Relaxed point defects in AlIn19Sb4As16 (P1)

Each is one defect in a periodic cell, named by the atoms that it adds and removes. Nearby atoms may have rearranged, and its site needn't be the most stable one. Unless it was free, the lattice is the bulk crystal's, which may come from another functional.

One As vacancy (Al2As31In38Sb8, charge -3), loosely relaxed in r2SCAN:
79
Lattice="-2.1913 -7.7909 -10.8891 7.6651 2.5965 -10.8893 10.9363 -10.3791 -0.0037" pbc="T T T"
As 15.495 -14.711 -19.641
As 10.026 -9.469 -19.563
In 12.473 -10.527 -19.509
In 6.994 -5.368 -19.44
In 15.073 -13.265 -17.443
In 5.395 -8.827 -17.379
In 10.674 -13.868 -17.266
As 12.679 -12.084 -17.35
In 9.563 -8.122 -17.285
As 7.211 -6.826 -17.237
As 14.28 -8.721 -15.273
As 4.697 -4.381 -15.292
In 12.301 -10.538 -15.202
As 3.893 -8.634 -15.224
In 2.798 -6.271 -15.188
Al 7.009 -5.353 -15.239
As 8.771 -3.56 -15.225
As 9.073 -13.744 -15.112
As 9.765 -9.716 -15.146
In 7.417 -11.345 -13.979
In 5.781 -9.009 -13.332
In 10.854 -14.124 -13.173
In 15.898 -8.834 -13.172
In 9.73 -7.901 -13.227
As 7.316 -6.746 -13.236
In 4.248 -2.781 -13.215
As 12.732 -12.168 -13.142
As 1.207 -6.076 -13.089
As 11.619 -6.045 -13.076
In 10.408 -3.679 -13.102
As 6.101 -0.866 -13.05
In 8.213 -11.648 -11.211
As 4.105 -8.765 -11.131
In 7.635 -15.819 -10.951
In 2.247 -10.677 -10.959
In 12.565 -10.647 -10.964
As 14.372 -8.678 -10.998
In 7.14 -5.428 -10.963
As 9.521 -13.962 -10.904
Sb -0.348 -9.511 -10.893
Sb 10.031 -9.463 -10.859
In 2.716 -6.492 -10.934
In 13.09 -6.334 -10.882
Sb 4.55 -4.332 -10.879
As 8.926 -3.471 -10.885
In 7.579 -1.191 -10.871
As 6.738 -11.278 -8.902
In 5.524 -8.921 -8.903
In 11.07 -14.142 -8.815
In 15.875 -8.859 -8.829
As 7.29 -6.912 -8.768
As 12.769 -12.095 -8.723
As 1.263 -6.15 -8.713
As 11.585 -6.001 -8.698
In 10.41 -3.629 -8.674
As 6.11 -0.856 -8.691
In 9.741 -7.9 -8.556
In 4.257 -2.764 -8.556
Sb 9.384 -13.834 -6.578
In 8.103 -11.302 -6.606
Sb 3.935 -8.745 -6.557
In 6.986 -5.465 -6.557
In 12.33 -10.642 -6.543
Sb 14.242 -8.557 -6.542
In 2.688 -6.229 -6.486
As 9.979 -9.401 -6.366
As 4.552 -4.331 -6.44
Sb 8.962 -3.478 -6.212
As 7.414 -7.092 -4.47
Al 9.74 -7.946 -4.351
As 1.81 -1.773 -4.389
In 5.558 -8.911 -4.276
In 0.014 -3.735 -4.262
In 4.27 -2.778 -4.297
In 7.255 -5.194 -2.558
As 10.008 -9.427 -2.347
In 1.495 -0.14 -2.328
As 4.637 -4.403 -2.244
Sb 7.292 -6.815 -0.118

One As vacancy (Al2As31In38Sb8, charge +1), relaxed in r2SCAN:
79
Lattice="-2.1913 -7.7909 -10.8891 7.6651 2.5965 -10.8893 10.9363 -10.3791 -0.0037" pbc="T T T"
Sb 12.813 -12.162 -21.675
As 15.502 -14.722 -19.654
As 10.018 -9.494 -19.547
In 12.477 -10.452 -19.449
In 6.997 -5.343 -19.444
In 15.091 -13.281 -17.468
In 10.789 -13.907 -17.363
As 12.716 -12.079 -17.362
In 5.466 -8.749 -17.399
In 9.585 -8.077 -17.34
As 7.257 -6.791 -17.237
As 3.908 -8.669 -15.26
As 14.313 -8.697 -15.309
As 4.708 -4.377 -15.298
As 9.26 -13.923 -15.176
In 12.426 -10.575 -15.207
As 9.946 -9.625 -15.198
In 2.812 -6.245 -15.169
Al 7.005 -5.341 -15.243
As 8.766 -3.551 -15.19
In 8.086 -11.549 -14.559
In 15.894 -8.847 -13.184
In 9.801 -7.935 -13.192
As 7.368 -6.755 -13.214
In 4.283 -2.774 -13.225
In 10.949 -14.147 -13.137
As 12.768 -12.177 -13.143
In 5.332 -8.398 -13.115
As 1.228 -6.109 -13.067
As 11.639 -6.024 -13.057
In 10.367 -3.691 -13.063
As 6.11 -0.86 -13.04
In 8.056 -11.581 -11.4
In 7.735 -15.867 -10.982
As 9.441 -13.856 -10.999
In 12.565 -10.678 -10.974
As 14.37 -8.724 -11.009
In 2.17 -10.679 -10.886
Sb -0.378 -9.499 -10.881
Sb 9.988 -9.526 -10.89
As 3.975 -8.714 -10.917
In 2.649 -6.387 -10.854
In 13.05 -6.433 -10.854
In 7.13 -5.41 -10.916
Sb 4.553 -4.313 -10.886
In 7.566 -1.184 -10.855
As 8.918 -3.464 -10.848
As 6.734 -11.256 -8.966
In 10.974 -14.03 -8.848
In 5.572 -8.895 -8.815
In 15.897 -8.88 -8.85
As 12.754 -12.075 -8.728
As 7.302 -6.893 -8.731
As 11.56 -6.073 -8.695
As 1.173 -6.042 -8.697
In 10.447 -3.687 -8.684
As 6.124 -0.872 -8.665
In 9.706 -7.949 -8.559
In 4.241 -2.743 -8.575
In 8.124 -11.33 -6.651
Sb 9.376 -13.842 -6.561
In 6.92 -5.419 -6.561
In 12.33 -10.643 -6.543
Sb 3.922 -8.68 -6.543
Sb 14.291 -8.613 -6.545
In 2.62 -6.191 -6.487
As 4.511 -4.321 -6.462
As 9.969 -9.414 -6.373
Sb 8.92 -3.461 -6.264
As 7.461 -7.027 -4.472
As 1.812 -1.771 -4.39
In 5.553 -8.908 -4.275
Al 9.774 -7.987 -4.339
In 4.243 -2.783 -4.348
In 0.013 -3.726 -4.245
As 10.02 -9.454 -2.357
In 6.715 -5.79 -2.313
In 1.512 -0.156 -2.33
As 4.551 -4.325 -2.22

One As vacancy (Al2As31In38Sb8, charge -1), relaxed in r2SCAN:
79
Lattice="-2.1913 -7.7909 -10.8891 7.6651 2.5965 -10.8893 10.9363 -10.3791 -0.0037" pbc="T T T"
As 15.504 -14.773 -19.628
As 10.026 -9.484 -19.577
In 12.448 -10.539 -19.4
In 7.018 -5.372 -19.442
In 15.073 -13.31 -17.452
In 5.357 -8.701 -17.425
In 9.606 -8.05 -17.37
In 10.67 -13.896 -17.283
As 12.68 -12.133 -17.301
As 7.25 -6.802 -17.226
As 14.288 -8.645 -15.271
As 4.73 -4.381 -15.281
In 12.438 -10.572 -15.185
As 9.991 -9.545 -15.22
As 3.941 -8.64 -15.215
Al 7.047 -5.341 -15.217
As 8.814 -3.537 -15.188
As 9.081 -13.7 -15.119
In 2.833 -6.259 -15.139
In 7.803 -11.079 -14.759
In 5.887 -9.048 -13.4
In 10.855 -14.094 -13.167
In 15.875 -8.835 -13.164
In 9.751 -7.873 -13.192
As 7.339 -6.764 -13.221
In 4.284 -2.78 -13.207
As 12.753 -12.188 -13.123
As 1.19 -6.059 -13.081
In 10.513 -3.65 -13.093
As 11.639 -6.042 -13.032
As 6.108 -0.846 -13.05
In 7.66 -11.858 -11.273
As 4.169 -8.78 -11.169
As 9.4 -13.907 -10.972
In 2.289 -10.662 -10.955
In 12.436 -10.695 -10.96
Sb 9.769 -9.672 -10.981
As 14.295 -8.766 -11.007
In 2.745 -6.487 -10.957
In 7.669 -15.902 -10.935
Sb -0.309 -9.518 -10.886
In 7.149 -5.441 -10.932
Sb 4.568 -4.327 -10.875
As 8.926 -3.461 -10.946
In 7.59 -1.168 -10.874
In 13.01 -6.465 -10.817
Sb 14.931 -4.451 -10.736
In 10.981 -14.087 -8.857
In 5.487 -8.905 -8.884
As 6.657 -11.281 -8.798
In 15.817 -8.862 -8.844
As 1.226 -6.094 -8.769
In 10.456 -3.678 -8.797
As 12.72 -12.086 -8.704
As 7.262 -6.919 -8.718
As 11.492 -6.111 -8.677
As 6.076 -0.834 -8.723
In 9.645 -8.034 -8.628
In 4.227 -2.739 -8.576
Sb 9.372 -13.867 -6.562
In 8.138 -11.33 -6.564
In 12.333 -10.651 -6.5
Sb 3.946 -8.644 -6.532
Sb 14.259 -8.582 -6.496
In 2.62 -6.165 -6.515
In 6.915 -5.46 -6.516
As 4.513 -4.301 -6.453
Sb 8.837 -3.404 -6.491
As 9.97 -9.394 -6.351
As 1.85 -1.793 -4.356
Al 9.726 -7.906 -4.333
As 7.466 -6.883 -4.289
In 4.326 -2.786 -4.292
In 5.598 -8.797 -4.219
In 0.029 -3.73 -4.248
As 10.006 -9.437 -2.358
In 1.501 -0.149 -2.316
As 4.811 -4.376 -2.215
In 7.428 -5.302 -2.047

One As vacancy (Al2As31In38Sb8, charge -2, atomic moments summing to 0.5 μB), loosely relaxed in r2SCAN:
79
Lattice="-2.1913 -7.7909 -10.8891 7.6651 2.5965 -10.8893 10.9363 -10.3791 -0.0037" pbc="T T T"
As 15.502 -14.729 -19.644
As 10.024 -9.466 -19.561
In 12.458 -10.529 -19.481
In 7.008 -5.366 -19.447
In 15.072 -13.281 -17.452
In 5.385 -8.78 -17.374
In 10.679 -13.889 -17.272
As 12.676 -12.102 -17.346
In 9.558 -8.118 -17.291
As 7.221 -6.809 -17.235
As 14.269 -8.715 -15.276
As 4.707 -4.378 -15.292
In 12.317 -10.556 -15.205
As 9.782 -9.715 -15.16
As 3.916 -8.638 -15.199
In 2.816 -6.269 -15.162
Al 7.021 -5.336 -15.236
As 8.789 -3.543 -15.198
As 9.075 -13.745 -15.123
In 7.408 -11.319 -14.166
In 5.818 -8.968 -13.306
In 9.731 -7.886 -13.258
In 10.859 -14.117 -13.187
In 15.886 -8.838 -13.175
As 7.331 -6.722 -13.228
In 4.263 -2.775 -13.219
As 12.739 -12.178 -13.146
As 1.201 -6.069 -13.083
As 11.626 -6.048 -13.073
In 10.454 -3.665 -13.086
As 6.107 -0.857 -13.046
In 8.121 -11.646 -11.165
As 4.115 -8.749 -11.128
In 7.637 -15.853 -10.955
In 2.269 -10.671 -10.959
In 12.549 -10.668 -10.973
As 14.358 -8.704 -10.998
As 9.471 -13.944 -10.948
Sb -0.327 -9.513 -10.896
Sb 9.994 -9.483 -10.911
In 2.717 -6.473 -10.93
In 13.069 -6.377 -10.874
In 7.155 -5.413 -10.949
Sb 4.561 -4.328 -10.887
As 8.944 -3.457 -10.878
In 7.587 -1.179 -10.865
As 6.696 -11.265 -8.864
In 5.498 -8.899 -8.885
In 11.031 -14.104 -8.837
In 15.869 -8.864 -8.828
As 7.28 -6.91 -8.759
As 12.761 -12.093 -8.728
As 1.24 -6.11 -8.727
As 11.565 -6.049 -8.695
In 10.445 -3.652 -8.686
As 6.107 -0.856 -8.689
In 9.705 -7.938 -8.568
In 4.253 -2.761 -8.57
Sb 9.379 -13.844 -6.574
In 8.11 -11.317 -6.589
In 6.955 -5.463 -6.553
In 12.343 -10.652 -6.539
Sb 3.907 -8.714 -6.549
Sb 14.259 -8.575 -6.522
In 2.655 -6.196 -6.488
As 9.985 -9.418 -6.371
As 4.538 -4.319 -6.446
Sb 8.914 -3.458 -6.257
As 7.428 -7.08 -4.468
Al 9.749 -7.953 -4.359
As 1.828 -1.779 -4.382
In 5.553 -8.898 -4.277
In 0.021 -3.727 -4.255
In 4.292 -2.779 -4.295
In 7.32 -5.295 -2.463
As 10.007 -9.438 -2.358
In 1.501 -0.143 -2.328
As 4.714 -4.394 -2.239
Sb 7.285 -6.873 -0.053

One As vacancy (Al2As31In38Sb8, charge -4, atomic moments summing to 0.5 μB), relaxed in r2SCAN:
79
Lattice="-2.1913 -7.7909 -10.8891 7.6651 2.5965 -10.8893 10.9363 -10.3791 -0.0037" pbc="T T T"
Sb 7.295 -6.917 -21.76
As 15.472 -14.695 -19.661
As 10.024 -9.483 -19.578
In 12.488 -10.526 -19.519
In 6.965 -5.351 -19.43
In 15.081 -13.276 -17.441
As 12.693 -12.093 -17.361
In 9.593 -8.067 -17.36
In 10.773 -13.955 -17.346
In 5.365 -8.788 -17.313
As 7.214 -6.817 -17.232
As 4.697 -4.391 -15.279
As 9.223 -13.919 -15.202
In 12.379 -10.536 -15.223
As 9.913 -9.592 -15.215
As 14.294 -8.67 -15.233
Al 7.007 -5.383 -15.195
As 8.744 -3.566 -15.2
As 3.979 -8.683 -15.085
In 2.843 -6.327 -15.121
In 7.949 -11.5 -14.489
In 9.723 -7.867 -13.207
As 7.258 -6.859 -13.236
In 4.239 -2.785 -13.2
In 10.863 -14.137 -13.116
As 12.724 -12.163 -13.145
In 5.88 -9.398 -13.125
In 15.901 -8.831 -13.135
As 1.205 -6.082 -13.05
As 11.606 -6.018 -13.062
In 10.395 -3.646 -13.089
As 6.096 -0.868 -13.024
In 7.849 -11.534 -11.481
As 4.044 -8.732 -11.082
In 7.625 -15.765 -10.965
In 2.229 -10.669 -10.963
In 12.519 -10.637 -10.962
As 14.344 -8.679 -10.984
In 7.122 -5.481 -10.991
As 9.409 -13.808 -10.948
Sb 9.943 -9.527 -10.912
In 2.671 -6.487 -10.861
In 13.091 -6.312 -10.878
Sb 4.537 -4.344 -10.869
As 8.901 -3.509 -10.887
In 7.584 -1.214 -10.844
In 10.976 -14.086 -8.865
As 6.724 -11.268 -8.877
In 5.479 -8.939 -8.882
In 15.882 -8.876 -8.842
As 7.264 -6.931 -8.759
As 12.754 -12.098 -8.728
As 1.188 -6.085 -8.682
As 11.573 -6.037 -8.705
In 10.425 -3.648 -8.708
As 6.115 -0.866 -8.665
In 9.711 -7.938 -8.606
In 4.249 -2.766 -8.553
Sb 9.362 -13.817 -6.559
In 8.068 -11.294 -6.587
In 12.316 -10.653 -6.541
Sb 3.941 -8.669 -6.528
Sb 14.314 -8.644 -6.519
In 2.643 -6.179 -6.472
In 6.96 -5.52 -6.525
As 9.961 -9.411 -6.388
As 4.545 -4.318 -6.423
Sb 8.909 -3.473 -6.327
Al 9.72 -7.975 -4.371
As 1.808 -1.773 -4.38
As 7.448 -6.981 -4.34
In 4.286 -2.761 -4.266
In 5.582 -8.839 -4.24
In 0.004 -3.734 -4.245
In 7.416 -4.866 -2.459
As 10.005 -9.423 -2.341
In 1.489 -0.142 -2.314
As 4.637 -4.408 -2.229
Sb 7.268 -6.781 -0.148

One Sb vacancy (Al2As32In38Sb7, charge +3), relaxed in r2SCAN:
79
Lattice="-2.1913 -7.7909 -10.8891 7.6651 2.5965 -10.8893 10.9363 -10.3791 -0.0037" pbc="T T T"
Sb 12.762 -12.124 -21.759
As 15.486 -14.719 -19.654
As 10.059 -9.48 -19.603
In 12.5 -10.55 -19.455
In 6.991 -5.287 -19.484
In 15.126 -13.294 -17.46
In 10.892 -13.944 -17.381
In 5.146 -8.255 -17.383
In 9.553 -8.073 -17.413
As 12.757 -12.096 -17.34
As 7.256 -6.732 -17.252
As 10.037 -9.547 -15.259
As 4.702 -4.382 -15.284
As 9.296 -13.989 -15.249
In 12.504 -10.567 -15.221
As 3.913 -8.69 -15.16
As 14.328 -8.661 -15.209
Al 6.991 -5.332 -15.2
As 8.73 -3.541 -15.191
In 2.812 -6.248 -15.112
In 8.491 -11.582 -14.724
In 9.716 -7.917 -13.18
As 7.316 -6.805 -13.227
In 4.275 -2.76 -13.231
In 10.95 -14.1 -13.11
As 12.763 -12.147 -13.136
In 5.56 -8.775 -13.1
In 15.925 -8.824 -13.12
As 1.192 -6.076 -13.054
In 10.378 -3.708 -13.137
As 6.585 -11.231 -13.024
As 11.589 -6.058 -13.025
As 6.104 -0.848 -13.031
In 7.664 -15.848 -10.963
As 9.433 -13.884 -10.968
In 2.192 -10.638 -10.957
As 3.972 -8.679 -10.991
As 14.371 -8.716 -10.982
In 7.069 -5.445 -10.965
As 8.846 -3.478 -10.957
In 8.121 -11.595 -10.852
In 12.592 -10.679 -10.944
Sb -0.35 -9.465 -10.888
Sb 10.025 -9.517 -10.888
In 2.645 -6.392 -10.868
In 13.071 -6.427 -10.861
Sb 4.532 -4.31 -10.902
In 7.619 -1.125 -10.894
In 10.736 -3.735 -9.227
In 5.481 -8.912 -8.856
In 10.972 -14.033 -8.833
In 15.893 -8.88 -8.849
As 7.308 -6.95 -8.795
As 12.749 -12.08 -8.709
As 6.666 -11.247 -8.687
As 11.577 -6.108 -8.663
As 1.181 -6.023 -8.714
As 6.115 -0.916 -8.722
In 9.712 -7.998 -8.551
In 4.211 -2.774 -8.593
Sb 9.379 -13.836 -6.547
In 8.138 -11.325 -6.494
In 12.343 -10.647 -6.528
Sb 3.905 -8.663 -6.518
Sb 14.333 -8.659 -6.528
In 2.555 -6.181 -6.484
In 6.503 -5.924 -6.549
As 9.986 -9.417 -6.354
As 4.468 -4.297 -6.445
Al 9.723 -8 -4.352
As 7.435 -6.999 -4.352
As 1.807 -1.766 -4.383
In 4.226 -2.783 -4.296
In 5.527 -8.902 -4.205
In 0.003 -3.707 -4.234
As 10.017 -9.418 -2.344
In 6.967 -5.389 -2.296
In 1.494 -0.136 -2.341
As 4.546 -4.364 -2.225

One Sb vacancy (Al2As32In38Sb7, charge -3), loosely relaxed in r2SCAN:
79
Lattice="-2.1913 -7.7909 -10.8891 7.6651 2.5965 -10.8893 10.9363 -10.3791 -0.0037" pbc="T T T"
Sb 12.727 -12.09 -21.749
As 15.502 -14.732 -19.644
As 9.978 -9.464 -19.518
In 12.4 -10.507 -19.432
In 6.996 -5.403 -19.386
In 10.753 -14.024 -17.425
In 15.068 -13.305 -17.447
In 9.672 -7.949 -17.364
As 12.679 -12.138 -17.342
As 7.223 -6.875 -17.202
In 8.065 -11.69 -15.839
As 4.085 -8.779 -15.416
As 9.9 -9.602 -15.29
As 14.276 -8.665 -15.262
As 4.701 -4.409 -15.284
As 9.291 -14.037 -15.209
In 12.366 -10.543 -15.245
In 2.907 -6.399 -15.214
Al 7.007 -5.392 -15.222
As 8.753 -3.575 -15.11
As 6.734 -11.275 -13.365
In 10.962 -14.142 -13.159
In 5.534 -8.892 -13.2
In 9.688 -7.941 -13.239
As 7.272 -6.811 -13.184
In 4.257 -2.801 -13.204
As 12.749 -12.141 -13.142
In 15.852 -8.841 -13.137
As 1.26 -6.139 -13.1
As 11.57 -6.048 -13.052
As 6.079 -0.861 -13.054
In 10.373 -3.674 -12.939
In 8.105 -11.571 -11.064
In 7.622 -15.846 -10.95
As 9.433 -13.897 -10.999
As 4.034 -8.722 -10.986
As 14.292 -8.631 -10.977
In 2.206 -10.68 -10.89
In 12.549 -10.653 -10.941
Sb 9.99 -9.466 -10.864
In 2.685 -6.435 -10.872
In 7.178 -5.428 -10.877
Sb 4.559 -4.329 -10.862
In 7.543 -1.273 -10.87
Sb 9.467 0.843 -10.855
In 12.919 -6.32 -10.784
As 8.978 -3.483 -10.639
In 10.966 -14.095 -8.854
In 15.886 -8.892 -8.88
As 6.649 -11.236 -8.81
In 5.578 -8.798 -8.82
As 12.722 -12.105 -8.719
As 1.185 -6.092 -8.689
As 6.082 -0.867 -8.719
As 7.289 -6.785 -8.604
As 11.395 -5.815 -8.626
In 9.693 -7.849 -8.541
In 4.229 -2.754 -8.533
In 10.092 -3.327 -7.94
In 7.906 -1.441 -6.797
Sb 9.356 -13.853 -6.56
In 8.104 -11.319 -6.578
Sb 14.321 -8.681 -6.561
In 12.301 -10.661 -6.523
Sb 3.978 -8.576 -6.507
As 9.948 -9.41 -6.372
In 2.625 -6.114 -6.433
In 7.331 -4.965 -6.424
As 4.58 -4.34 -6.446
As 7.468 -6.962 -4.422
In 4.294 -2.771 -4.363
As 1.817 -1.776 -4.362
Al 9.715 -8.007 -4.317
In 5.596 -8.81 -4.217
In 0.012 -3.742 -4.245
As 10.005 -9.466 -2.32
In 7.048 -5.369 -2.346
In 1.503 -0.171 -2.282
As 4.576 -4.345 -2.221

One Sb vacancy (Al2As32In38Sb7, charge +1), relaxed in r2SCAN:
79
Lattice="-2.1913 -7.7909 -10.8891 7.6651 2.5965 -10.8893 10.9363 -10.3791 -0.0037" pbc="T T T"
As 15.54 -14.718 -19.657
As 10.056 -9.495 -19.628
In 12.469 -10.576 -19.453
In 7.056 -5.316 -19.473
In 15.116 -13.308 -17.457
In 10.793 -13.964 -17.406
In 5.338 -8.687 -17.362
In 9.163 -8.484 -17.383
As 12.725 -12.129 -17.342
As 7.195 -6.758 -17.239
In 12.526 -10.511 -15.267
As 14.127 -8.397 -15.306
As 4.719 -4.391 -15.277
As 9.272 -13.966 -15.219
As 10.035 -9.578 -15.184
As 3.898 -8.676 -15.157
Al 7.014 -5.365 -15.179
As 8.8 -3.617 -15.227
In 8.223 -11.546 -15.061
In 2.821 -6.261 -15.09
As 12.769 -12.116 -13.17
In 15.81 -8.741 -13.212
In 9.705 -7.875 -13.175
As 7.272 -6.843 -13.2
As 11.591 -6.024 -13.151
In 4.286 -2.741 -13.237
In 10.931 -14.07 -13.127
In 5.536 -8.868 -13.099
In 10.331 -3.71 -13.071
As 6.079 -0.786 -13.111
As 6.635 -11.283 -12.983
As 1.181 -6.063 -13.025
In 7.675 -15.844 -10.97
In 2.166 -10.654 -10.962
As 14.374 -8.699 -10.985
In 13.064 -6.404 -10.957
In 7.079 -5.436 -10.952
Sb 5.106 -14.71 -10.895
As 9.513 -13.93 -10.89
In 12.599 -10.683 -10.945
Sb 10.03 -9.51 -10.887
As 3.937 -8.669 -10.947
Sb 4.531 -4.296 -10.901
As 8.829 -3.45 -10.933
In 7.512 -1.144 -10.892
In 8.169 -11.629 -10.834
In 2.616 -6.356 -10.815
In 5.726 -8.879 -9.078
In 10.448 -3.683 -8.87
In 15.912 -8.862 -8.835
As 11.582 -6.056 -8.765
In 11.085 -14.162 -8.72
As 12.761 -12.104 -8.705
As 7.321 -6.854 -8.705
As 6.091 -0.869 -8.682
As 6.662 -11.263 -8.642
In 9.736 -7.95 -8.565
In 4.241 -2.782 -8.554
As 1.385 -6.18 -8.485
Sb 9.353 -13.824 -6.529
In 12.359 -10.648 -6.529
Sb 14.337 -8.634 -6.516
In 6.949 -5.37 -6.5
Sb 8.918 -3.356 -6.526
In 8.13 -11.281 -6.43
As 10.002 -9.393 -6.364
As 4.516 -4.376 -6.44
In 3.017 -6.638 -6.257
In 5.144 -8.547 -4.673
Al 9.691 -7.961 -4.369
As 7.377 -6.981 -4.446
As 1.824 -1.778 -4.384
In 0.055 -3.765 -4.274
In 4.255 -2.814 -4.32
As 9.997 -9.406 -2.371
In 6.98 -5.401 -2.347
In 1.481 -0.139 -2.343
As 4.544 -4.383 -2.219
Sb 1.801 -1.703 -0.007

One Sb vacancy (Al2As32In38Sb7, charge -1), relaxed in r2SCAN:
79
Lattice="-2.1913 -7.7909 -10.8891 7.6651 2.5965 -10.8893 10.9363 -10.3791 -0.0037" pbc="T T T"
Sb 7.296 -6.918 -21.75
Sb 12.735 -12.147 -21.699
As 15.534 -14.727 -19.635
As 10.016 -9.464 -19.542
In 12.437 -10.53 -19.42
In 7.045 -5.348 -19.414
In 5.854 -9.075 -17.731
In 10.74 -13.954 -17.427
In 15.108 -13.29 -17.449
In 9.669 -7.994 -17.369
As 12.703 -12.141 -17.331
As 7.29 -6.815 -17.231
In 7.695 -11.777 -15.508
As 4.151 -8.781 -15.455
As 9.746 -9.737 -15.35
As 4.728 -4.407 -15.298
As 9.232 -13.982 -15.238
In 12.292 -10.589 -15.237
As 14.222 -8.713 -15.236
In 2.929 -6.39 -15.25
Al 7.03 -5.377 -15.221
As 8.784 -3.553 -15.205
In 9.619 -8.038 -13.269
In 10.931 -14.107 -13.173
In 5.485 -8.842 -13.169
As 7.265 -6.816 -13.188
As 1.252 -6.105 -13.153
In 4.258 -2.785 -13.24
As 12.742 -12.14 -13.13
As 6.623 -11.255 -13.103
In 15.817 -8.823 -13.125
In 10.394 -3.698 -13.071
As 6.057 -0.829 -13.107
As 11.504 -6.117 -13.032
In 7.642 -15.886 -10.961
As 9.443 -13.929 -10.986
As 3.995 -8.669 -10.967
In 8.146 -11.605 -10.934
In 2.208 -10.662 -10.899
In 12.594 -10.669 -10.915
Sb 10.023 -9.495 -10.86
As 14.295 -8.619 -10.934
In 2.64 -6.385 -10.901
In 7.13 -5.416 -10.905
Sb 4.539 -4.306 -10.891
As 8.876 -3.433 -10.896
In 7.507 -1.175 -10.938
In 12.877 -6.308 -10.758
In 10.99 -14.077 -8.842
As 6.637 -11.217 -8.76
In 15.91 -8.872 -8.841
In 5.57 -8.772 -8.805
As 12.778 -12.118 -8.692
As 1.245 -6.048 -8.671
As 6.14 -0.863 -8.711
As 7.332 -6.761 -8.609
As 11.332 -5.753 -8.598
In 9.715 -7.866 -8.544
In 10.005 -3.21 -8.46
In 4.3 -2.759 -8.547
Sb 9.365 -13.816 -6.567
Sb 14.295 -8.638 -6.558
In 8.075 -11.31 -6.531
In 12.316 -10.657 -6.521
Sb 3.996 -8.633 -6.485
In 2.759 -6.131 -6.462
As 9.949 -9.417 -6.368
As 4.76 -4.324 -6.443
In 7.4 -5.266 -6.261
In 4.36 -2.766 -4.364
As 1.872 -1.792 -4.386
Al 9.737 -8.038 -4.304
As 7.456 -7.065 -4.253
In 0.035 -3.722 -4.271
In 5.545 -8.88 -4.164
As 10.033 -9.501 -2.324
In 1.54 -0.184 -2.312
In 6.995 -5.393 -2.233
As 4.564 -4.344 -2.223

One Sb vacancy (Al2As32In38Sb7, charge -2, atomic moments summing to 0.5 μB), relaxed in r2SCAN:
79
Lattice="-2.1913 -7.7909 -10.8891 7.6651 2.5965 -10.8893 10.9363 -10.3791 -0.0037" pbc="T T T"
Sb 12.73 -12.115 -21.726
As 15.515 -14.726 -19.643
As 9.962 -9.499 -19.513
In 12.401 -10.532 -19.419
In 7.02 -5.361 -19.415
In 5.768 -9.033 -17.702
In 10.741 -13.99 -17.418
In 15.091 -13.296 -17.45
In 9.689 -7.974 -17.37
As 12.693 -12.146 -17.331
As 7.284 -6.808 -17.221
In 7.889 -11.713 -15.723
As 4.124 -8.781 -15.429
As 9.846 -9.657 -15.316
As 4.715 -4.406 -15.291
As 9.265 -14.01 -15.217
In 12.343 -10.561 -15.241
As 14.259 -8.687 -15.247
In 2.92 -6.393 -15.233
Al 7.019 -5.375 -15.214
As 8.771 -3.558 -15.147
As 6.695 -11.272 -13.259
In 9.667 -7.982 -13.254
In 10.948 -14.126 -13.167
In 5.52 -8.879 -13.178
As 7.272 -6.818 -13.192
In 4.257 -2.793 -13.221
As 12.747 -12.141 -13.137
In 15.834 -8.827 -13.122
As 1.262 -6.125 -13.127
As 6.067 -0.843 -13.074
As 11.545 -6.076 -13.04
In 10.384 -3.685 -12.992
In 7.633 -15.86 -10.959
As 9.439 -13.91 -10.992
In 8.116 -11.588 -11.001
As 4.002 -8.716 -10.981
As 14.281 -8.613 -10.953
In 2.194 -10.692 -10.877
In 12.572 -10.662 -10.93
Sb 10.008 -9.485 -10.863
In 2.668 -6.419 -10.888
In 7.159 -5.426 -10.902
Sb 4.554 -4.325 -10.879
In 7.53 -1.236 -10.904
Sb 9.474 0.854 -10.86
In 12.884 -6.298 -10.755
As 8.935 -3.467 -10.736
In 10.98 -14.083 -8.852
In 15.892 -8.877 -8.867
As 6.634 -11.249 -8.782
In 5.565 -8.815 -8.829
As 12.754 -12.111 -8.707
As 1.22 -6.066 -8.682
As 6.1 -0.859 -8.725
As 7.304 -6.82 -8.648
As 11.344 -5.762 -8.59
In 9.717 -7.859 -8.544
In 4.264 -2.764 -8.541
In 9.933 -3.247 -8.117
Sb 9.367 -13.836 -6.564
In 8.092 -11.316 -6.557
Sb 14.311 -8.657 -6.561
In 12.312 -10.659 -6.524
Sb 3.995 -8.599 -6.502
As 9.951 -9.415 -6.372
In 2.691 -6.121 -6.445
In 7.369 -5.19 -6.396
As 4.679 -4.337 -6.448
In 4.331 -2.774 -4.367
As 1.85 -1.784 -4.376
Al 9.733 -8.025 -4.311
As 7.469 -7.011 -4.336
In 0.022 -3.728 -4.252
In 5.577 -8.846 -4.193
As 10.024 -9.485 -2.321
In 7.025 -5.372 -2.291
In 1.527 -0.177 -2.299
As 4.57 -4.344 -2.219
